Relaxed structures from a DFT study of interstitial F at the metastable form of the coincidence interface of RuAl(110) with O-terminated α-quartz SiO2(0001)

They can include metastable forms and reference structures, such as a clean host or a free molecule. Learned potentials proposed many of the starting structures, and made any amorphous part.

A slab (Al66FO72Ru66Si30, net moment 6.7 μB), relaxed in r2SCAN with the first 38 atoms held:
235
Lattice="0 8.4365 0 -14.9137 0 0 0 0 36.83" pbc="T T F"
Si -7.109 1.477 15.143
Si -12.149 1.539 15.18
Si -4.589 5.694 15.153
Si -9.642 5.775 15.157
Si -14.53 5.957 15.245
Si -2.191 1.655 15.305
O -5.841 2.028 15.995
O -3.254 6.054 16.011
O -13.243 0.809 16.136
O -10.845 1.827 16.102
O -10.687 4.999 16.139
O -5.65 5.104 16.231
O -13.221 6.101 16.18
O -8.434 6.204 16.172
O -8.008 0.705 16.287
O -0.905 1.721 16.315
O -3.345 1.263 16.419
O -0.666 5.483 16.441
Al -2.251 5.518 17.443
Al -5.066 1.272 17.483
Al -14.29 1.354 17.501
Ru -9.938 3.483 17.603
Ru -6.444 3.463 17.618
Al -10.987 1.09 17.748
Al -8.128 5.328 17.744
Al -11.145 5.762 17.732
Ru -9.379 7.643 17.661
Ru -12.75 7.711 17.687
Ru -3.587 7.673 17.713
Al -8.199 1.656 17.82
Ru -0.695 3.489 17.815
Al -14.022 5.457 17.786
Ru -6.732 7.784 17.778
Al -2.129 1.328 17.915
Ru -3.637 3.45 17.902
Al -5.231 5.747 17.865
Ru -0.716 7.587 17.907
Ru -12.616 3.34 17.99
O -3.82 2.892 6.539
O -10.696 7.764 6.499
O -8.73 2.83 6.588
O -1.263 7.032 6.573
O -6.33 7.068 6.592
O -13.501 3.03 6.668
O -4.758 2.113 7.598
O -12.022 5.123 7.563
O -2.283 6.343 7.617
O -9.629 2.01 7.651
O -7.225 6.28 7.683
O -12.547 6.458 7.764
Si -13.15 3.914 7.931
Si -11.302 7.563 7.981
Si -8.737 3.277 8.14
Si -3.821 3.35 8.089
Si -6.302 7.539 8.137
Si -1.307 7.549 8.105
O -1.893 0.548 8.483
O -12.094 0.377 8.633
O -4.468 4.714 8.588
O -6.962 0.453 8.654
O -9.455 4.585 8.673
O -14.402 4.665 8.665
O -12.458 2.996 9.101
O -7.485 2.983 9.124
O -2.607 3.001 9.09
O -10.189 7.081 9.074
O -5.051 7.221 9.111
O -0.147 7.215 9.167
Si -12.057 1.57 9.707
Si -2.03 1.615 9.683
Si -4.547 5.823 9.748
Si -6.997 1.594 9.787
Si -14.495 5.815 9.769
Si -9.589 5.758 9.759
O -10.56 1.693 10.328
O -0.614 1.909 10.382
O -8.134 6.031 10.435
O -5.543 1.827 10.461
O -13.072 6.062 10.488
O -3.117 6.085 10.458
O -3.046 1.03 10.809
O -8.038 1.141 10.942
O -13.062 1.202 10.948
O -5.605 5.308 10.86
O -0.61 5.372 10.947
O -10.581 5.28 10.955
Si -9.539 1.323 11.506
Si -4.471 1.254 11.524
Si -7.061 5.506 11.522
Si -14.529 1.446 11.557
Si -12.03 5.562 11.597
Si -2.06 5.599 11.58
O -4.973 8.287 12.148
O -7.489 4.095 12.196
O -2.527 4.18 12.199
O -9.948 8.375 12.235
O -0.193 0.1 12.255
O -12.524 4.218 12.346
O -9.568 2.526 12.596
O -4.301 2.311 12.748
O -14.515 2.57 12.732
O -6.953 6.622 12.694
O -11.963 6.725 12.718
O -2.001 6.704 12.778
Si -8.537 3.542 13.297
Si -3.448 3.535 13.341
Si -5.948 7.715 13.303
Si -10.984 7.83 13.34
Si -13.545 3.64 13.443
Si -1.098 7.883 13.409
O -6.798 0.495 13.923
O -11.862 0.619 13.9
O -4.43 4.652 13.942
O -9.295 4.821 13.919
O -14.431 4.823 14.111
O -2.048 0.527 14.165
O -7.825 2.78 14.526
O -5.09 7.087 14.512
O -2.516 3.05 14.593
O -10.2 7.173 14.587
O -0.129 7.316 14.581
O -12.748 2.947 14.666
Ru -6.614 1.346 19.707
Ru -12.629 1.455 19.655
Ru -3.617 5.541 19.72
Ru -9.62 5.592 19.742
Ru -0.726 5.642 19.75
Ru -0.626 1.334 19.804
Ru -9.633 1.359 19.782
Ru -3.714 1.392 19.791
Al -8.135 3.477 19.762
Ru -12.594 5.538 19.767
Ru -6.674 5.6 19.783
Al -11.117 7.684 19.754
Al -5.128 7.685 19.807
Al -14.215 3.523 19.936
Al -10.996 3.501 19.914
Al -5.222 3.5 19.856
Al -2.124 3.451 19.898
Al -14.033 7.693 19.859
Al -8.156 7.698 19.861
Al -2.237 7.737 19.888
Al -8.108 1.345 21.878
Al -14.08 1.367 21.925
Al -11.142 1.378 21.885
Al -5.175 1.374 21.914
Al -2.176 1.357 21.904
Ru -12.605 3.482 21.928
Ru -9.586 3.464 21.942
Ru -6.673 3.482 21.912
Ru -3.667 3.469 21.929
Al -14.115 5.59 21.902
Al -11.099 5.576 21.902
Al -8.158 5.605 21.902
Al -5.132 5.575 21.875
Al -2.182 5.592 21.924
Ru -12.591 7.689 21.9
Ru -9.65 7.703 21.907
Ru -6.63 7.686 21.919
Ru -3.679 7.693 21.93
Ru -0.67 7.694 21.932
Ru -0.696 3.474 21.98
Ru -12.609 1.362 24.019
Ru -9.631 1.377 24
Ru -6.641 1.367 24.024
Ru -3.658 1.363 24.028
Ru -0.689 1.37 24.03
Al -14.074 3.473 24.044
Al -11.126 3.479 24.036
Al -5.16 3.469 24.011
Ru -12.618 5.587 24.01
Ru -9.623 5.574 24.027
Ru -6.634 5.576 24.006
Ru -3.67 5.587 24.03
Ru -0.685 5.58 24.032
Al -14.103 7.695 24.046
Al -11.133 7.69 24.026
Al -8.146 7.692 24.006
Al -5.143 7.695 24.037
Al -2.166 7.689 24.04
Al -8.121 3.475 24.063
Al -2.196 3.476 24.064
Al -14.122 1.358 26.128
Al -11.124 1.377 26.088
Al -8.131 1.353 26.071
Al -5.14 1.359 26.138
Ru -3.718 3.47 26.132
Ru -0.658 3.476 26.123
Al -14.116 5.596 26.127
Al -11.138 5.577 26.088
Al -8.088 5.592 26.102
Al -5.167 5.584 26.127
Ru -9.661 7.687 26.124
Ru -6.627 7.691 26.11
Al -2.179 1.368 26.169
Ru -12.593 3.476 26.172
Ru -9.574 3.485 26.202
Ru -6.658 3.466 26.199
Al -2.189 5.583 26.169
Ru -12.623 7.698 26.164
Ru -3.645 7.699 26.151
Ru -0.699 7.696 26.17
Al -2.163 3.481 28.024
Al -8.163 7.721 28.062
Ru -9.654 1.347 28.207
Ru -6.664 1.355 28.224
Al -14.117 3.477 28.209
Ru -9.658 5.627 28.202
Al -14.103 7.698 28.23
Al -5.106 7.664 28.196
Ru -12.592 1.398 28.269
Al -11.001 3.484 28.271
Al -5.21 3.483 28.312
Ru -3.706 5.537 28.314
Ru -12.587 5.562 28.268
Ru -6.642 5.635 28.335
Al -11.225 7.703 28.283
Al -2.207 7.687 28.26
Ru -3.692 1.401 28.409
Ru -0.679 1.351 28.4
Ru -8.084 3.491 28.408
Ru -0.672 5.601 28.38
Al -5.261 0.959 30.228
Al -8.195 1.522 30.222
Al -2.181 1.908 30.211
Al -2.214 5.077 30.169
Ru -6.967 7.573 30.162
Ru -9.539 7.695 30.245
Ru -11.055 1.29 30.27
Al -14.027 1.699 30.278
Ru -12.357 3.49 30.33
Al -14.035 5.265 30.27
Al -8.316 5.273 30.277
Ru -11.044 5.691 30.271
F -2.229 3.48 31.192

A slab (Al66FO72Ru66Si30, net moment 6.8 μB), relaxed in r2SCAN with the first 38 atoms held:
235
Lattice="0 8.4365 0 -14.9137 0 0 0 0 36.83" pbc="T T F"
Si -7.109 1.477 15.143
Si -12.149 1.539 15.18
Si -4.589 5.694 15.153
Si -9.642 5.775 15.157
Si -14.53 5.957 15.245
Si -2.191 1.655 15.305
O -5.841 2.028 15.995
O -3.254 6.054 16.011
O -13.243 0.809 16.136
O -10.845 1.827 16.102
O -10.687 4.999 16.139
O -5.65 5.104 16.231
O -13.221 6.101 16.18
O -8.434 6.204 16.172
O -8.008 0.705 16.287
O -0.905 1.721 16.315
O -3.345 1.263 16.419
O -0.666 5.483 16.441
Al -2.251 5.518 17.443
Al -5.066 1.272 17.483
Al -14.29 1.354 17.501
Ru -9.938 3.483 17.603
Ru -6.444 3.463 17.618
Al -10.987 1.09 17.748
Al -8.128 5.328 17.744
Al -11.145 5.762 17.732
Ru -9.379 7.643 17.661
Ru -12.75 7.711 17.687
Ru -3.587 7.673 17.713
Al -8.199 1.656 17.82
Ru -0.695 3.489 17.815
Al -14.022 5.457 17.786
Ru -6.732 7.784 17.778
Al -2.129 1.328 17.915
Ru -3.637 3.45 17.902
Al -5.231 5.747 17.865
Ru -0.716 7.587 17.907
Ru -12.616 3.34 17.99
O -3.821 2.892 6.539
O -10.697 7.762 6.498
O -8.731 2.829 6.587
O -1.263 7.032 6.572
O -6.329 7.069 6.592
O -13.502 3.03 6.668
O -4.758 2.113 7.599
O -12.023 5.123 7.563
O -2.283 6.343 7.616
O -9.629 2.009 7.651
O -7.225 6.28 7.682
O -12.547 6.458 7.765
Si -13.15 3.913 7.931
Si -11.302 7.563 7.981
Si -8.737 3.276 8.14
Si -3.821 3.35 8.089
Si -6.302 7.539 8.137
Si -1.307 7.548 8.104
O -1.893 0.548 8.483
O -12.093 0.377 8.633
O -4.467 4.713 8.588
O -6.962 0.453 8.654
O -9.455 4.585 8.672
O -14.402 4.665 8.666
O -12.458 2.996 9.101
O -7.485 2.982 9.123
O -2.607 3.001 9.09
O -10.189 7.08 9.074
O -5.051 7.221 9.111
O -0.148 7.215 9.167
Si -12.057 1.57 9.707
Si -2.03 1.615 9.683
Si -4.547 5.823 9.748
Si -6.997 1.594 9.787
Si -14.495 5.815 9.77
Si -9.589 5.758 9.759
O -10.56 1.694 10.328
O -0.614 1.909 10.382
O -8.134 6.031 10.434
O -5.543 1.827 10.461
O -13.072 6.062 10.488
O -3.117 6.085 10.458
O -3.047 1.029 10.809
O -8.038 1.141 10.942
O -13.062 1.202 10.948
O -5.605 5.308 10.86
O -0.61 5.371 10.948
O -10.581 5.279 10.955
Si -9.539 1.323 11.506
Si -4.47 1.254 11.524
Si -7.061 5.506 11.522
Si -14.529 1.446 11.557
Si -12.03 5.561 11.597
Si -2.06 5.599 11.58
O -4.973 8.287 12.148
O -7.489 4.095 12.196
O -2.527 4.18 12.199
O -9.949 8.375 12.235
O -0.193 0.1 12.255
O -12.524 4.218 12.346
O -9.568 2.526 12.596
O -4.3 2.311 12.748
O -14.515 2.57 12.732
O -6.953 6.622 12.693
O -11.962 6.725 12.718
O -2.001 6.704 12.778
Si -8.537 3.542 13.297
Si -3.448 3.535 13.341
Si -5.948 7.715 13.303
Si -10.984 7.83 13.34
Si -13.545 3.64 13.443
Si -1.098 7.883 13.409
O -6.798 0.495 13.923
O -11.863 0.619 13.9
O -4.43 4.652 13.943
O -9.295 4.821 13.919
O -14.431 4.823 14.111
O -2.048 0.527 14.165
O -7.825 2.78 14.526
O -5.09 7.087 14.512
O -2.516 3.05 14.593
O -10.2 7.173 14.587
O -0.129 7.316 14.581
O -12.749 2.947 14.666
Ru -6.613 1.346 19.707
Ru -12.629 1.454 19.655
Ru -3.617 5.54 19.72
Ru -9.62 5.59 19.741
Ru -0.627 1.334 19.805
Ru -9.633 1.359 19.781
Ru -3.714 1.392 19.791
Al -8.133 3.476 19.764
Ru -12.595 5.537 19.767
Ru -6.674 5.599 19.783
Ru -0.725 5.641 19.75
Al -11.117 7.683 19.752
Al -5.127 7.684 19.807
Al -2.124 3.45 19.901
Al -14.216 3.521 19.938
Al -10.999 3.5 19.915
Al -5.22 3.499 19.858
Al -14.033 7.692 19.859
Al -8.156 7.697 19.859
Al -2.237 7.736 19.887
Al -8.108 1.346 21.876
Al -14.081 1.366 21.925
Al -11.14 1.378 21.883
Al -5.172 1.373 21.916
Al -2.177 1.356 21.905
Ru -12.61 3.483 21.933
Ru -9.586 3.464 21.939
Ru -6.667 3.481 21.916
Ru -3.665 3.469 21.936
Al -14.118 5.59 21.904
Al -11.098 5.575 21.899
Al -8.159 5.604 21.896
Al -5.129 5.575 21.874
Al -2.179 5.591 21.923
Ru -12.59 7.689 21.897
Ru -9.65 7.702 21.904
Ru -6.63 7.686 21.916
Ru -3.677 7.692 21.931
Ru -0.671 7.695 21.931
Ru -0.697 3.472 21.986
Ru -12.607 1.364 24.015
Ru -9.631 1.375 24
Ru -6.642 1.37 24.02
Ru -3.655 1.363 24.033
Ru -0.69 1.369 24.032
Al -11.122 3.477 24.034
Al -5.145 3.468 24.034
Ru -12.617 5.582 24.006
Ru -9.623 5.573 24.022
Ru -6.637 5.572 23.995
Ru -3.665 5.586 24.029
Ru -0.687 5.579 24.035
Al -14.097 7.693 24.035
Al -11.131 7.689 24.021
Al -8.146 7.692 24.001
Al -5.146 7.694 24.028
Al -2.166 7.69 24.04
Al -14.09 3.473 24.068
Al -8.123 3.473 24.06
Al -2.194 3.475 24.085
Al -14.111 1.365 26.113
Al -11.124 1.375 26.091
Al -8.13 1.352 26.071
Al -5.144 1.366 26.128
Al -14.113 5.585 26.115
Al -11.133 5.576 26.082
Al -8.088 5.591 26.095
Al -5.173 5.577 26.093
Ru -9.658 7.686 26.12
Ru -6.628 7.692 26.101
Ru -3.654 7.699 26.14
Al -2.18 1.371 26.175
Ru -12.586 3.474 26.169
Ru -9.572 3.483 26.201
Ru -6.662 3.464 26.196
Ru -3.69 3.468 26.18
Ru -0.687 3.473 26.174
Al -2.19 5.577 26.175
Ru -12.62 7.695 26.153
Ru -0.685 7.693 26.155
Al -8.16 7.716 28.057
Ru -9.65 1.347 28.209
Ru -6.663 1.351 28.231
Al -14.097 3.481 28.206
Al -2.163 3.495 28.213
Ru -9.654 5.624 28.198
Al -14.087 7.686 28.218
Al -5.119 7.676 28.183
Al -2.203 7.673 28.198
Ru -12.595 1.391 28.276
Al -11 3.478 28.271
Al -5.231 3.469 28.308
Ru -12.578 5.563 28.256
Ru -6.619 5.632 28.322
Ru -3.754 5.552 28.282
Al -11.22 7.705 28.274
Ru -0.648 1.339 28.353
Ru -3.706 1.393 28.39
Ru -8.086 3.495 28.41
Ru -0.662 5.61 28.364
Al -5.269 0.939 30.241
Al -2.152 1.364 30.176
Al -8.198 1.524 30.226
Al -2.223 5.581 30.182
Ru -6.97 7.565 30.16
Ru -9.541 7.693 30.24
Ru -11.055 1.29 30.274
Al -14.029 1.708 30.291
Ru -12.365 3.497 30.324
Al -14.04 5.274 30.251
Al -8.31 5.271 30.273
Ru -11.044 5.693 30.263
F -2.392 5.606 31.831

A slab (Al66FO72Ru66Si30, net moment 5.9 μB), relaxed in r2SCAN with the first 38 atoms held:
235
Lattice="0 8.4365 0 -14.9137 0 0 0 0 36.83" pbc="T T F"
Si -7.109 1.477 15.143
Si -12.149 1.539 15.18
Si -4.589 5.694 15.153
Si -9.642 5.775 15.157
Si -14.53 5.957 15.245
Si -2.191 1.655 15.305
O -5.841 2.028 15.995
O -3.254 6.054 16.011
O -13.243 0.809 16.136
O -10.845 1.827 16.102
O -10.687 4.999 16.139
O -5.65 5.104 16.231
O -13.221 6.101 16.18
O -8.434 6.204 16.172
O -8.008 0.705 16.287
O -0.905 1.721 16.315
O -3.345 1.263 16.419
O -0.666 5.483 16.441
Al -2.251 5.518 17.443
Al -5.066 1.272 17.483
Al -14.29 1.354 17.501
Ru -9.938 3.483 17.603
Ru -6.444 3.463 17.618
Al -10.987 1.09 17.748
Al -8.128 5.328 17.744
Al -11.145 5.762 17.732
Ru -9.379 7.643 17.661
Ru -12.75 7.711 17.687
Ru -3.587 7.673 17.713
Al -8.199 1.656 17.82
Ru -0.695 3.489 17.815
Al -14.022 5.457 17.786
Ru -6.732 7.784 17.778
Al -2.129 1.328 17.915
Ru -3.637 3.45 17.902
Al -5.231 5.747 17.865
Ru -0.716 7.587 17.907
Ru -12.616 3.34 17.99
F -14.243 3.906 5.846
O -3.809 2.912 6.528
O -10.594 7.737 6.513
O -8.706 2.921 6.554
O -6.34 7.033 6.601
O -1.244 7.028 6.575
O -13.58 2.975 6.728
O -12.038 5.118 7.505
O -9.621 2.07 7.58
O -4.755 2.122 7.573
O -2.267 6.334 7.612
O -7.233 6.257 7.703
O -12.549 6.457 7.791
Si -11.264 7.542 7.938
Si -13.128 3.965 7.978
Si -8.725 3.311 8.122
Si -3.825 3.356 8.082
Si -6.316 7.527 8.139
Si -1.305 7.547 8.105
O -1.892 0.547 8.477
O -12.091 0.348 8.599
O -6.966 0.453 8.636
O -4.471 4.716 8.589
O -9.464 4.591 8.696
O -14.404 4.662 8.677
O -12.439 2.94 9.007
O -7.481 2.985 9.105
O -2.61 2.999 9.079
O -10.196 7.084 9.1
O -5.06 7.221 9.112
O -0.144 7.218 9.169
Si -12.048 1.527 9.675
Si -2.038 1.614 9.68
Si -7.002 1.595 9.77
Si -14.495 5.826 9.784
Si -9.586 5.769 9.777
Si -4.552 5.825 9.751
O -10.565 1.688 10.31
O -5.547 1.823 10.446
O -0.621 1.913 10.375
O -8.127 6.037 10.445
O -13.069 6.042 10.493
O -3.117 6.089 10.451
O -3.055 1.027 10.8
O -8.044 1.144 10.923
O -13.072 1.211 10.911
O -5.601 5.306 10.867
O -0.617 5.37 10.944
O -10.574 5.279 10.975
Si -9.542 1.324 11.493
Si -4.48 1.254 11.517
Si -14.53 1.448 11.546
Si -7.057 5.504 11.532
Si -12.022 5.563 11.612
Si -2.067 5.602 11.58
O -4.979 8.287 12.142
O -0.189 0.101 12.245
O -7.488 4.092 12.197
O -2.533 4.183 12.196
O -9.953 8.378 12.226
O -12.518 4.218 12.353
O -9.572 2.531 12.578
O -4.306 2.315 12.736
O -14.507 2.572 12.718
O -6.95 6.617 12.704
O -11.971 6.737 12.719
O -2 6.711 12.771
Si -8.542 3.54 13.294
Si -3.453 3.535 13.339
Si -5.945 7.716 13.306
Si -10.982 7.836 13.339
Si -13.545 3.64 13.446
Si -1.093 7.886 13.406
O -6.796 0.496 13.921
O -11.859 0.627 13.894
O -4.434 4.652 13.94
O -9.299 4.819 13.917
O -14.434 4.823 14.107
O -2.042 0.531 14.159
O -7.833 2.773 14.519
O -5.08 7.089 14.508
O -2.519 3.047 14.584
O -10.195 7.173 14.578
O -0.123 7.315 14.571
O -12.754 2.945 14.668
Ru -6.613 1.346 19.707
Ru -12.629 1.454 19.654
Ru -3.617 5.541 19.721
Ru -9.619 5.59 19.741
Ru -0.627 1.334 19.804
Ru -9.633 1.36 19.78
Ru -3.714 1.391 19.791
Al -8.133 3.476 19.764
Ru -12.594 5.538 19.766
Ru -6.674 5.599 19.783
Ru -0.726 5.641 19.75
Al -11.116 7.683 19.752
Al -5.127 7.685 19.807
Al -14.215 3.522 19.938
Al -10.999 3.501 19.915
Al -5.22 3.5 19.858
Al -2.125 3.45 19.901
Al -14.035 7.692 19.858
Al -8.156 7.698 19.859
Al -2.237 7.737 19.888
Al -8.11 1.346 21.876
Al -14.083 1.366 21.925
Al -11.138 1.378 21.882
Al -5.173 1.374 21.916
Al -2.176 1.357 21.904
Ru -12.609 3.482 21.932
Ru -9.585 3.465 21.938
Ru -6.668 3.482 21.917
Ru -3.666 3.469 21.936
Al -14.117 5.59 21.902
Al -11.096 5.576 21.896
Al -8.156 5.605 21.902
Al -5.131 5.575 21.876
Al -2.183 5.591 21.925
Ru -12.59 7.69 21.895
Ru -9.648 7.702 21.904
Ru -6.63 7.687 21.916
Ru -3.678 7.693 21.931
Ru -0.671 7.693 21.93
Ru -0.697 3.474 21.986
Ru -12.605 1.365 24.012
Ru -9.63 1.375 24.001
Ru -6.645 1.37 24.019
Ru -3.656 1.362 24.03
Ru -0.691 1.37 24.032
Al -11.119 3.477 24.032
Al -5.147 3.467 24.035
Ru -12.612 5.582 24
Ru -9.624 5.574 24.024
Ru -6.633 5.572 24.007
Ru -3.671 5.586 24.032
Ru -0.687 5.58 24.033
Al -14.097 7.694 24.034
Al -11.13 7.69 24.017
Al -8.146 7.691 24.002
Al -5.148 7.695 24.029
Al -2.166 7.688 24.039
Al -14.089 3.473 24.065
Al -8.125 3.475 24.062
Al -2.195 3.476 24.083
Al -14.108 1.366 26.112
Al -11.126 1.376 26.091
Al -8.13 1.352 26.074
Al -5.148 1.366 26.125
Al -14.098 5.585 26.104
Al -11.137 5.577 26.088
Al -8.093 5.592 26.1
Al -5.17 5.575 26.131
Ru -12.617 7.698 26.147
Ru -9.662 7.687 26.118
Ru -6.629 7.69 26.104
Ru -3.657 7.696 26.138
Al -2.182 1.371 26.17
Ru -12.584 3.475 26.164
Ru -9.574 3.483 26.206
Ru -6.665 3.465 26.197
Ru -3.693 3.469 26.176
Ru -0.684 3.474 26.169
Al -2.194 5.576 26.167
Ru -0.683 7.692 26.153
Al -8.17 7.725 28.054
Ru -9.658 1.347 28.21
Ru -6.662 1.353 28.234
Al -14.087 3.475 28.199
Al -2.163 3.482 28.196
Ru -9.661 5.625 28.205
Al -14.076 7.697 28.214
Al -5.119 7.656 28.181
Al -2.204 7.684 28.188
Ru -0.653 1.34 28.344
Ru -12.596 1.391 28.282
Al -11.007 3.481 28.273
Al -5.233 3.489 28.302
Ru -12.586 5.566 28.271
Ru -6.666 5.637 28.336
Ru -3.713 5.551 28.307
Ru -0.635 5.607 28.314
Al -11.224 7.704 28.276
Ru -3.713 1.39 28.374
Ru -8.086 3.491 28.417
Al -2.187 5.574 30.135
Al -5.262 0.928 30.236
Al -2.162 1.366 30.176
Al -8.203 1.528 30.226
Ru -6.979 7.557 30.155
Ru -9.541 7.695 30.244
Ru -11.053 1.294 30.28
Al -14.053 1.718 30.291
Ru -12.375 3.492 30.33
Al -14.055 5.257 30.268
Al -8.332 5.259 30.289
Ru -11.046 5.694 30.273

A slab (Al66FO72Ru66Si30, net moment 6.9 μB), relaxed in r2SCAN with the first 38 atoms held:
235
Lattice="0 8.4365 0 -14.9137 0 0 0 0 36.83" pbc="T T F"
Si -7.109 1.477 15.143
Si -12.149 1.539 15.18
Si -4.589 5.694 15.153
Si -9.642 5.775 15.157
Si -14.53 5.957 15.245
Si -2.191 1.655 15.305
O -5.841 2.028 15.995
O -3.254 6.054 16.011
O -13.243 0.809 16.136
O -10.845 1.827 16.102
O -10.687 4.999 16.139
O -5.65 5.104 16.231
O -13.221 6.101 16.18
O -8.434 6.204 16.172
O -8.008 0.705 16.287
O -0.905 1.721 16.315
O -3.345 1.263 16.419
O -0.666 5.483 16.441
Al -2.251 5.518 17.443
Al -5.066 1.272 17.483
Al -14.29 1.354 17.501
Ru -9.938 3.483 17.603
Ru -6.444 3.463 17.618
Al -10.987 1.09 17.748
Al -8.128 5.328 17.744
Al -11.145 5.762 17.732
Ru -9.379 7.643 17.661
Ru -12.75 7.711 17.687
Ru -3.587 7.673 17.713
Al -8.199 1.656 17.82
Ru -0.695 3.489 17.815
Al -14.022 5.457 17.786
Ru -6.732 7.784 17.778
Al -2.129 1.328 17.915
Ru -3.637 3.45 17.902
Al -5.231 5.747 17.865
Ru -0.716 7.587 17.907
Ru -12.616 3.34 17.99
O -3.82 2.892 6.539
O -10.698 7.763 6.498
O -8.729 2.83 6.587
O -1.263 7.031 6.573
O -6.33 7.068 6.593
O -13.503 3.03 6.668
O -9.628 2.01 7.65
O -4.757 2.113 7.598
O -12.023 5.123 7.563
O -2.283 6.342 7.617
O -7.226 6.28 7.683
O -12.547 6.458 7.764
Si -13.15 3.913 7.931
Si -11.303 7.563 7.981
Si -8.736 3.276 8.14
Si -3.82 3.35 8.088
Si -6.302 7.538 8.138
Si -1.307 7.548 8.105
O -1.893 0.547 8.483
O -12.094 0.377 8.633
O -4.467 4.713 8.588
O -6.962 0.452 8.655
O -9.455 4.585 8.672
O -14.402 4.664 8.666
O -12.458 2.996 9.101
O -7.485 2.982 9.124
O -2.606 3.001 9.09
O -10.19 7.08 9.073
O -5.051 7.221 9.111
O -0.147 7.215 9.167
Si -12.057 1.57 9.707
Si -2.03 1.614 9.683
Si -4.547 5.823 9.748
Si -6.997 1.594 9.787
Si -14.495 5.815 9.77
Si -9.589 5.758 9.759
O -10.56 1.694 10.327
O -0.613 1.909 10.381
O -8.135 6.031 10.435
O -5.543 1.826 10.461
O -13.072 6.062 10.488
O -3.117 6.085 10.458
O -3.046 1.03 10.809
O -8.038 1.141 10.942
O -13.061 1.202 10.948
O -5.605 5.308 10.86
O -0.61 5.371 10.948
O -10.582 5.279 10.954
Si -9.539 1.323 11.506
Si -4.47 1.254 11.524
Si -7.06 5.506 11.522
Si -14.528 1.446 11.557
Si -12.03 5.561 11.597
Si -2.06 5.599 11.58
O -4.973 8.287 12.148
O -7.489 4.095 12.196
O -2.527 4.18 12.2
O -9.949 8.375 12.235
O -0.193 0.1 12.255
O -12.524 4.218 12.346
O -9.568 2.526 12.596
O -4.301 2.311 12.748
O -14.515 2.57 12.732
O -6.953 6.622 12.693
O -11.962 6.725 12.718
O -2.001 6.704 12.778
Si -8.537 3.542 13.297
Si -3.448 3.535 13.342
Si -5.948 7.715 13.303
Si -10.984 7.83 13.34
Si -13.545 3.64 13.443
Si -1.098 7.883 13.409
O -6.798 0.495 13.923
O -11.862 0.619 13.9
O -4.43 4.652 13.943
O -9.295 4.821 13.919
O -14.431 4.823 14.111
O -2.048 0.528 14.164
O -7.825 2.78 14.526
O -5.09 7.087 14.512
O -2.516 3.05 14.593
O -10.2 7.173 14.587
O -0.129 7.316 14.581
O -12.749 2.947 14.666
Ru -6.613 1.346 19.705
Ru -12.628 1.455 19.655
Ru -3.616 5.541 19.72
Ru -9.619 5.591 19.742
Ru -0.725 5.642 19.749
Ru -0.626 1.334 19.804
Ru -9.635 1.36 19.781
Ru -3.714 1.392 19.79
Al -8.134 3.476 19.763
Ru -12.595 5.539 19.768
Ru -6.676 5.6 19.782
Al -11.117 7.683 19.754
Al -5.127 7.684 19.806
Al -14.214 3.522 19.939
Al -11 3.502 19.917
Al -5.221 3.501 19.857
Al -2.122 3.45 19.9
Al -14.032 7.694 19.859
Al -8.158 7.698 19.859
Al -2.236 7.738 19.887
Al -8.115 1.347 21.871
Al -14.077 1.367 21.923
Al -11.139 1.379 21.891
Al -5.175 1.374 21.913
Al -2.172 1.356 21.902
Ru -12.608 3.482 21.936
Ru -9.586 3.465 21.941
Ru -6.671 3.483 21.914
Ru -3.665 3.469 21.933
Al -14.116 5.589 21.904
Al -11.097 5.576 21.898
Al -8.157 5.605 21.903
Al -5.132 5.576 21.872
Al -2.18 5.591 21.923
Ru -12.589 7.689 21.9
Ru -9.65 7.703 21.907
Ru -6.633 7.687 21.914
Ru -3.678 7.694 21.928
Ru -0.667 7.693 21.93
Ru -0.694 3.473 21.985
Ru -12.611 1.366 24.024
Ru -9.627 1.376 24.008
Ru -6.656 1.372 24.009
Ru -3.655 1.363 24.019
Ru -0.68 1.371 24.027
Al -11.12 3.476 24.04
Al -5.152 3.467 24.025
Ru -12.611 5.583 24.005
Ru -9.626 5.575 24.027
Ru -6.632 5.574 24.006
Ru -3.67 5.587 24.023
Ru -0.685 5.58 24.034
Al -14.095 7.692 24.04
Al -11.131 7.693 24.027
Al -8.148 7.689 24.005
Al -5.154 7.698 24.022
Al -2.158 7.69 24.032
Al -14.089 3.475 24.072
Al -8.126 3.479 24.064
Al -2.188 3.475 24.079
Al -14.126 1.365 26.135
Al -11.123 1.377 26.096
Al -8.12 1.355 26.088
Al -5.174 1.367 26.081
Al -2.155 1.369 26.143
Al -14.096 5.586 26.106
Al -11.137 5.578 26.093
Al -8.095 5.593 26.099
Al -5.166 5.577 26.124
Ru -9.659 7.691 26.129
Ru -6.633 7.687 26.106
Ru -3.653 7.688 26.116
Ru -12.586 3.473 26.176
Ru -9.571 3.483 26.213
Ru -6.665 3.472 26.197
Ru -3.693 3.475 26.156
Ru -0.684 3.474 26.179
Al -2.192 5.574 26.166
Ru -12.618 7.702 26.161
Ru -0.683 7.691 26.159
Al -8.164 7.728 28.069
Ru -9.654 1.35 28.215
Ru -6.636 1.351 28.249
Ru -3.73 1.381 28.231
Al -14.099 3.465 28.212
Al -2.173 3.471 28.205
Ru -9.655 5.626 28.207
Al -14.089 7.71 28.223
Al -5.103 7.651 28.168
Al -2.214 7.682 28.188
Ru -12.593 1.393 28.283
Al -11.003 3.485 28.282
Al -5.226 3.487 28.299
Ru -3.713 5.543 28.305
Ru -12.588 5.566 28.275
Ru -6.654 5.637 28.328
Ru -0.635 5.606 28.315
Al -11.22 7.703 28.289
Ru -0.697 1.334 28.43
Ru -8.078 3.489 28.422
Al -2.186 5.569 30.131
Ru -6.914 7.578 30.14
Al -5.099 0.883 30.233
Al -2.35 1.341 30.161
Al -8.181 1.514 30.222
Ru -9.528 7.7 30.249
Ru -11.055 1.294 30.28
Al -14.046 1.703 30.295
Ru -12.374 3.489 30.336
Al -14.051 5.261 30.268
Al -8.308 5.288 30.278
Ru -11.039 5.691 30.271
F -3.541 1.135 31.498
